Relaxed structures: Fm-3m YN(100) on Pmc21 ScAlN2(110) [wurtzite (10-10)]

6 cells of YN(100) on 2 of ScAlN2(110), with [011] along [1-10]; the film is strained by −1.8% and −4.8% in the plane and +1.5% along its normal. The learned potential PET-MAD placed the film on the substrate, for up to three pairs of terminations. DFT then relaxed up to 6 Å on each side of the interface, with the rest of the substrate held and the rest of the film rigid, and the same atoms of each slab alone.

The interface (28 Al, 116 N, 28 Sc and 60 Y atoms), relaxed in r2SCAN+rVV10:
232
Lattice="0 6.7844 0 -9.8678 0 0 0 0 56" pbc="T T F"
Sc -7.352 4.677 6.516
Sc -2.418 4.677 6.516
N -5.464 1.122 6.633
N -0.53 1.122 6.633
N -5.371 4.73 6.675
N -0.437 4.73 6.675
Al -7.2 1.223 6.997
Al -2.266 1.223 6.997
N -7.933 6.409 7.448
N -2.999 6.409 7.448
Sc -4.944 2.88 7.505
Sc -0.011 2.88 7.505
Al -9.832 6.357 7.481
Al -4.899 6.357 7.481
N -7.704 2.896 7.61
N -2.77 2.896 7.61
N -5.261 6.376 9.444
N -0.327 6.376 9.444
N -5.431 2.754 9.534
N -0.498 2.754 9.534
Al -7.301 2.873 9.527
Al -2.368 2.873 9.527
Sc -7.413 6.293 9.475
Sc -2.479 6.293 9.475
N -7.898 1.298 10.338
N -2.964 1.298 10.338
Al -9.79 1.21 10.408
Al -4.856 1.21 10.408
N -7.71 4.477 10.495
Sc -4.944 4.517 10.45
N -2.776 4.477 10.495
Sc -0.01 4.517 10.45
Sc -7.404 1.184 12.335
N -5.242 1.225 12.312
Sc -2.47 1.184 12.335
N -0.308 1.225 12.312
N -5.431 4.391 12.439
N -0.497 4.391 12.439
Al -7.309 4.495 12.381
Al -2.375 4.495 12.381
N -7.898 2.951 13.248
N -2.964 2.951 13.248
Al -9.776 2.847 13.306
Al -4.842 2.847 13.306
N -7.709 6.117 13.375
N -2.775 6.117 13.375
Sc -4.937 6.158 13.351
Sc -0.003 6.158 13.351
Sc -7.404 2.81 15.232
Sc -2.47 2.81 15.232
N -5.242 2.852 15.208
N -0.308 2.852 15.208
N -5.431 6.018 15.335
N -0.497 6.018 15.335
Al -7.309 6.121 15.277
Al -2.375 6.121 15.277
N -7.898 4.577 16.144
N -2.964 4.577 16.144
Sc -4.937 1 16.248
Sc -0.003 1 16.248
Al -9.776 4.473 16.203
Al -4.842 4.473 16.203
N -7.709 0.959 16.271
N -2.775 0.959 16.271
Sc -7.404 4.436 18.128
Sc -2.47 4.436 18.128
N -5.242 4.478 18.105
N -0.308 4.478 18.105
N -5.431 0.86 18.232
N -0.497 0.86 18.232
Al -7.309 0.963 18.173
Al -2.375 0.963 18.173
N -7.898 6.203 19.041
N -2.964 6.203 19.041
Sc -4.937 2.627 19.144
Sc -0.003 2.627 19.144
Al -9.776 6.1 19.099
Al -4.842 6.1 19.099
N -7.709 2.585 19.168
N -2.775 2.585 19.168
Al -2.39 2.611 21.016
Sc -2.487 6.044 21.013
Sc -7.402 6.095 21.048
N -5.269 6.096 21.035
N -0.289 6.097 21.006
N -5.429 2.509 21.143
N -0.495 2.527 21.114
Al -7.292 2.588 21.068
N -3.009 1.057 21.817
N -2.914 4.188 21.933
Al -9.76 0.966 21.959
Al -4.868 0.952 21.998
N -7.879 1.074 21.966
Sc -9.734 4.263 22.023
N -7.587 4.21 22.095
Sc -5.075 4.254 22.153
Sc -2.504 1.005 23.745
Al -2.35 4.244 23.698
N -0.412 1.015 23.786
N -0.516 4.17 23.926
Sc -7.465 0.998 24.007
N -5.14 0.996 24.022
Al -7.402 4.25 24.084
N -5.46 4.129 24.352
N -2.637 5.877 24.626
N -2.735 2.775 24.749
Al -0.166 2.572 24.809
N -8.038 5.916 24.768
Sc -0.259 5.99 24.799
N -8.165 2.736 24.938
Al -4.552 2.583 24.996
Sc -4.635 5.947 25.008
Y -2.333 4.188 26.74
N -0.606 2.5 26.884
Y -2.327 0.809 27.035
N -4.14 2.486 27.028
Y -8.708 4.183 26.956
N -0.611 5.901 27.011
Y -8.736 0.82 27.144
N -4.077 5.894 27.127
Y -5.672 4.18 27.413
Y -5.662 0.816 27.491
N -7.192 5.894 27.535
N -7.201 2.479 27.577
N -2.318 0.819 29.426
Y -0.662 5.87 29.526
Y -0.663 2.527 29.551
N -2.316 4.187 29.623
N -8.939 0.807 29.67
Y -3.932 2.518 29.7
N -8.934 4.197 29.732
N -5.564 4.197 29.74
Y -3.924 5.877 29.676
N -5.565 0.806 29.77
Y -7.299 2.514 29.785
Y -7.296 5.882 29.768
Y -8.893 0.807 32.177
Y -5.604 0.807 32.177
Y -2.314 0.807 32.177
N -7.248 2.503 32.177
N -3.959 2.503 32.177
N -0.67 2.503 32.177
Y -8.893 4.199 32.177
Y -5.604 4.199 32.177
Y -2.314 4.199 32.177
N -7.248 5.896 32.177
N -3.959 5.896 32.177
N -0.67 5.896 32.177
N -8.893 0.807 34.658
N -5.604 0.807 34.658
N -2.314 0.807 34.658
Y -7.248 2.503 34.658
Y -3.959 2.503 34.658
Y -0.67 2.503 34.658
N -8.893 4.199 34.658
N -5.604 4.199 34.658
N -2.314 4.199 34.658
Y -7.248 5.896 34.658
Y -3.959 5.896 34.658
Y -0.67 5.896 34.658
Y -8.893 0.807 37.138
Y -5.604 0.807 37.138
Y -2.314 0.807 37.138
N -7.248 2.503 37.138
N -3.959 2.503 37.138
N -0.67 2.503 37.138
Y -8.893 4.199 37.138
Y -5.604 4.199 37.138
Y -2.314 4.199 37.138
N -7.248 5.896 37.138
N -3.959 5.896 37.138
N -0.67 5.896 37.138
N -8.893 0.807 39.619
N -5.604 0.807 39.619
N -2.314 0.807 39.619
Y -7.248 2.503 39.619
Y -3.959 2.503 39.619
Y -0.67 2.503 39.619
N -8.893 4.199 39.619
N -5.604 4.199 39.619
N -2.314 4.199 39.619
Y -7.248 5.896 39.619
Y -3.959 5.896 39.619
Y -0.67 5.896 39.619
Y -8.893 0.807 42.1
Y -5.604 0.807 42.1
Y -2.314 0.807 42.1
N -7.248 2.503 42.1
N -3.959 2.503 42.1
N -0.67 2.503 42.1
Y -8.893 4.199 42.1
Y -5.604 4.199 42.1
Y -2.314 4.199 42.1
N -7.248 5.896 42.1
N -3.959 5.896 42.1
N -0.67 5.896 42.1
N -8.893 0.807 44.581
N -5.604 0.807 44.581
N -2.314 0.807 44.581
Y -7.248 2.503 44.581
Y -3.959 2.503 44.581
Y -0.67 2.503 44.581
N -8.893 4.199 44.581
N -5.604 4.199 44.581
N -2.314 4.199 44.581
Y -7.248 5.896 44.581
Y -3.959 5.896 44.581
Y -0.67 5.896 44.581
Y -8.891 0.806 47.069
Y -5.602 0.806 47.069
Y -2.312 0.806 47.069
N -7.251 2.504 47.08
N -3.962 2.504 47.08
N -0.672 2.504 47.08
Y -8.891 4.199 47.069
Y -5.602 4.199 47.069
Y -2.312 4.199 47.069
N -7.251 5.896 47.08
N -3.962 5.896 47.08
N -0.672 5.896 47.08
N -8.895 0.805 49.444
N -5.606 0.805 49.444
N -2.317 0.805 49.444
N -8.895 4.197 49.444
N -5.606 4.197 49.444
N -2.317 4.197 49.444
Y -7.248 2.501 49.504
Y -3.959 2.501 49.504
Y -0.67 2.501 49.504
Y -7.248 5.893 49.504
Y -3.959 5.893 49.504
Y -0.67 5.893 49.504

The strained slab of Fm-3m YN(100) alone (60 N and 60 Y atoms), relaxed in r2SCAN+rVV10:
120
Lattice="0 6.7844 0 -9.8678 0 0 0 0 35.84" pbc="T T F"
Y -8.893 0.83 6.796
Y -5.604 0.83 6.796
Y -2.315 0.83 6.795
Y -8.893 4.222 6.795
Y -5.604 4.223 6.795
Y -2.315 4.223 6.796
N -7.25 2.527 6.856
N -3.961 2.526 6.856
N -0.671 2.527 6.856
N -7.25 5.919 6.856
N -3.961 5.919 6.856
N -0.671 5.919 6.856
N -8.894 0.83 9.213
N -5.605 0.831 9.212
N -2.315 0.831 9.213
Y -7.248 2.526 9.233
Y -3.959 2.526 9.233
Y -0.67 2.526 9.233
N -8.894 4.223 9.213
N -5.605 4.223 9.213
N -2.316 4.223 9.212
Y -7.248 5.918 9.233
Y -3.959 5.918 9.233
Y -0.669 5.918 9.233
Y -8.893 0.831 11.719
Y -5.604 0.831 11.719
Y -2.315 0.831 11.719
N -7.249 2.527 11.719
N -3.96 2.527 11.719
N -0.67 2.527 11.719
Y -8.893 4.223 11.719
Y -5.604 4.223 11.719
Y -2.315 4.223 11.719
N -7.249 5.919 11.719
N -3.96 5.919 11.719
N -0.67 5.919 11.719
N -8.893 0.831 14.2
N -5.604 0.831 14.2
N -2.315 0.831 14.2
Y -7.249 2.527 14.2
Y -3.96 2.527 14.2
Y -0.67 2.527 14.2
N -8.893 4.223 14.2
N -5.604 4.223 14.2
N -2.315 4.223 14.2
Y -7.249 5.919 14.2
Y -3.96 5.919 14.2
Y -0.67 5.919 14.2
Y -8.893 0.831 16.681
Y -5.604 0.831 16.681
Y -2.315 0.831 16.681
N -7.249 2.527 16.681
N -3.96 2.527 16.681
N -0.67 2.527 16.681
Y -8.893 4.223 16.681
Y -5.604 4.223 16.681
Y -2.315 4.223 16.681
N -7.249 5.919 16.681
N -3.96 5.919 16.681
N -0.67 5.919 16.681
N -8.893 0.831 19.161
N -5.604 0.831 19.161
N -2.315 0.831 19.161
Y -7.249 2.527 19.161
Y -3.96 2.527 19.161
Y -0.67 2.527 19.161
N -8.893 4.223 19.161
N -5.604 4.223 19.161
N -2.315 4.223 19.161
Y -7.249 5.919 19.161
Y -3.96 5.919 19.161
Y -0.67 5.919 19.161
Y -8.893 0.831 21.642
Y -5.604 0.831 21.642
Y -2.315 0.831 21.642
N -7.249 2.527 21.642
N -3.96 2.527 21.642
N -0.67 2.527 21.642
Y -8.893 4.223 21.642
Y -5.604 4.223 21.642
Y -2.315 4.223 21.642
N -7.249 5.919 21.642
N -3.96 5.919 21.642
N -0.67 5.919 21.642
N -8.893 0.831 24.123
N -5.604 0.831 24.123
N -2.315 0.831 24.123
Y -7.249 2.527 24.123
Y -3.96 2.527 24.123
Y -0.67 2.527 24.123
N -8.893 4.223 24.123
N -5.604 4.223 24.123
N -2.315 4.223 24.123
Y -7.249 5.919 24.123
Y -3.96 5.919 24.123
Y -0.67 5.919 24.123
Y -8.892 0.83 26.611
Y -5.602 0.83 26.611
Y -2.313 0.83 26.611
N -7.251 2.527 26.623
N -3.962 2.527 26.623
N -0.673 2.527 26.623
Y -8.892 4.222 26.611
Y -5.602 4.222 26.611
Y -2.313 4.222 26.611
N -7.251 5.919 26.623
N -3.962 5.919 26.623
N -0.673 5.919 26.623
N -8.896 0.828 28.986
N -5.607 0.828 28.986
N -2.317 0.828 28.986
Y -7.249 2.524 29.046
Y -3.959 2.524 29.046
Y -0.67 2.524 29.046
N -8.896 4.22 28.986
N -5.607 4.22 28.986
N -2.317 4.22 28.986
Y -7.249 5.916 29.046
Y -3.959 5.916 29.046
Y -0.67 5.916 29.046
